Relaxed structures: Zn0.3125Cd0.6875Se/Cd0.1875Mg0.8125S0.4375Se0.5625 on InP(001)

Each layer is strained to the substrate's lattice, and an alloy is one quasirandom cell.

A superlattice of the two layers (Cd19Mg20S11Se37Zn9), relaxed in r2SCAN:
96
Lattice="8.3226 0 0 0 8.3226 0 0 0 35.5894" pbc="T T T"
Zn 8.29 0.029 0.645
Cd 4.176 4.106 0.64
Zn 8.295 4.136 0.642
Zn 4.184 0.087 0.679
Se 2.068 0.026 1.965
Se 6.244 0.108 2.084
Se 1.962 4.166 2.051
Se 6.346 4.063 2.156
Cd 2.056 2.067 3.63
Zn 6.27 2.063 3.608
Cd 2.06 6.286 3.601
Cd 6.249 6.268 3.641
Se 4.27 2.086 5.078
Se 8.21 2.073 5.124
Se 4.131 6.243 5.23
Se 0.017 6.24 5.256
Cd 0.013 0.041 6.801
Cd 4.133 0.056 6.788
Cd 0.016 4.11 6.814
Cd 4.135 4.112 6.797
Se 6.238 0.005 8.366
Se 6.234 4.162 8.392
Se 2.066 0.115 8.463
Se 2.078 4.035 8.491
Zn 2.053 2.058 9.985
Cd 6.271 2.07 9.99
Cd 2.052 6.249 9.978
Cd 6.274 6.258 9.979
Se 4.056 1.979 11.421
Se 0.104 2.087 11.527
Se 4.174 6.343 11.552
Se 8.311 6.234 11.656
Zn 0.011 0.037 12.946
Zn 4.172 0.04 12.932
Cd 4.181 4.117 12.965
Zn 8.318 4.122 12.97
Se 2.098 0.008 14.273
Se 6.244 0.132 14.325
Se 1.977 4.162 14.396
Se 6.357 4.046 14.47
Cd 2.101 2.049 15.945
Zn 6.268 2.044 15.916
Cd 2.077 6.284 15.936
Cd 6.256 6.298 15.889
Se 8.229 1.984 17.411
Se 4.294 2.066 17.426
Se 4.174 6.253 17.534
Se 8.319 6.32 17.54
Mg 4.122 0.025 19.006
Mg 4.192 4.134 18.964
Cd 8.307 4.11 18.975
Mg 0.05 0.036 19.065
S 2.099 0.034 20.44
Se 6.233 0.023 20.468
Se 2.143 4.124 20.516
Se 6.192 4.133 20.566
Mg 2.047 6.329 21.863
Mg 6.288 6.276 21.949
Mg 2.101 1.988 21.959
Mg 6.233 2.037 22.033
S 0.021 1.977 23.304
S 0.023 6.346 23.275
S 4.149 2.029 23.366
Se 4.149 6.285 23.356
Cd 8.318 4.17 24.64
Mg 4.168 4.094 24.689
Mg 4.17 0.059 24.843
Mg 8.32 8.316 24.774
S 2.068 8.284 26.129
S 6.261 0.021 26.178
Se 6.205 4.139 26.241
Se 2.122 4.193 26.195
Mg 2.098 6.326 27.602
Mg 6.219 6.33 27.605
Cd 2.05 2.006 27.671
Mg 6.294 1.99 27.67
S 8.273 2.001 29.113
Se 0.004 6.33 29.062
Se 4.149 6.288 29.14
Se 4.214 2.041 29.197
Cd 8.314 4.124 30.539
Mg 0.061 0.062 30.6
Mg 4.148 4.181 30.613
Mg 4.091 8.31 30.73
S 2.023 0.015 32.087
Se 6.29 0.013 32.064
Se 6.203 4.154 32.142
Se 2.096 4.157 32.154
Mg 1.963 6.333 33.536
Mg 2.042 1.997 33.564
Mg 6.26 2.048 33.602
Mg 6.338 6.275 33.558
S 4.148 1.955 34.852
Se 4.159 6.381 34.878
S 8.316 2.074 34.966
S 8.303 6.258 35.019
